Relaxed point defects in Ti3GeO8 (C222)

Each is one defect in a periodic cell, named by the atoms that it adds and removes. Nearby atoms may have rearranged, and its site needn't be the most stable one. Unless it was free, the lattice is the bulk crystal's, which may come from another functional.

One O vacancy (Ge8O63Ti24), relaxed in HSE06:
95
Lattice="10.5526 0 0 10.5526 0 10.5532 -5.2763 -9.5645 0" pbc="T T T"
Ti 5.256 -9.561 0.009
O -2.646 -6.716 0.007
O 2.651 -6.735 0.006
O 2.658 -2.848 0.011
Ti 2.713 -4.828 0.069
O -1.343 -9.17 1.289
O 3.897 -9.227 1.279
Ti -1.319 -7.169 1.306
O -1.282 -5.181 1.315
O 6.646 -4.303 1.262
Ti 1.319 -2.403 1.299
Ti 6.581 -2.394 1.286
O 6.58 -0.381 1.332
Ti 4.025 -7.198 1.387
O 1.362 -4.395 1.379
O 1.321 -0.402 1.354
O 4.091 -5.281 1.46
Ge 2.618 -9.563 2.608
O 2.608 -7.678 2.627
O 0.006 -6.679 2.627
Ge 10.543 -4.786 2.636
O 10.544 -2.901 2.636
O 5.276 -2.822 2.635
O 2.637 -1.907 2.621
O 7.904 -1.893 2.616
Ge 2.668 -0.023 2.599
O 7.964 -7.694 2.652
O 5.299 -7.196 2.668
Ge 5.432 -4.742 2.781
O 1.329 -9.164 3.948
Ti 6.554 -7.384 3.932
O 9.15 -4.388 3.886
Ti 3.931 -2.407 3.944
Ti 9.203 -2.379 3.92
O 3.95 -0.381 3.906
O 9.222 -0.394 3.904
O 6.656 -9.234 3.996
Ti 1.322 -7.166 3.95
O 1.248 -5.174 3.979
O 3.889 -4.307 3.996
Ti -0.02 -9.559 5.235
O 7.854 -6.591 5.217
O 5.287 -7.637 5.329
O 10.521 -7.595 5.262
O 2.639 -6.716 5.262
Ti 13.159 -4.749 5.291
O 7.882 -2.803 5.251
O 13.129 -2.777 5.292
O 10.499 -1.957 5.291
O 5.236 -1.938 5.281
Ti 10.482 -0.035 5.324
Ti 8.055 -4.743 5.422
O 6.536 -4.393 6.53
O 3.886 -9.178 6.592
O 9.179 -9.123 6.586
Ti 3.94 -7.152 6.601
Ti 9.232 -7.176 6.595
O 3.947 -5.182 6.636
O 9.282 -5.102 6.645
Ti 6.561 -2.371 6.575
Ti 11.86 -2.362 6.602
O 6.557 -0.393 6.623
O 11.843 -0.392 6.647
O 11.866 -4.364 6.661
Ge 7.905 -9.552 7.922
O 13.182 -7.657 7.904
O 7.908 -7.638 7.89
O 5.264 -6.68 7.922
O 10.545 -6.647 7.901
Ge 5.281 -4.79 7.91
O 10.568 -2.86 7.93
O 15.821 -2.906 7.901
O 7.9 -1.893 7.884
O 13.191 -1.888 7.92
Ge 18.436 -0.001 7.907
Ge 10.623 -4.752 7.987
O 11.898 -9.152 9.214
O 6.634 -9.146 9.224
Ti 6.593 -7.169 9.244
O 6.627 -5.173 9.162
O 9.285 -4.364 9.213
Ti 9.235 -2.353 9.214
Ti 14.498 -2.398 9.228
O 9.242 -0.39 9.168
O 14.516 -0.397 9.178
Ti 11.899 -7.157 9.259
O 11.903 -5.18 9.257
O 14.563 -4.399 9.265
Ti 10.557 -9.561 10.536
O 10.552 -7.603 10.537
O 15.826 -7.618 10.534
Ti 7.938 -4.748 10.525
O 18.496 -2.775 10.504
O 10.575 -1.947 10.541
O 15.83 -1.945 10.521
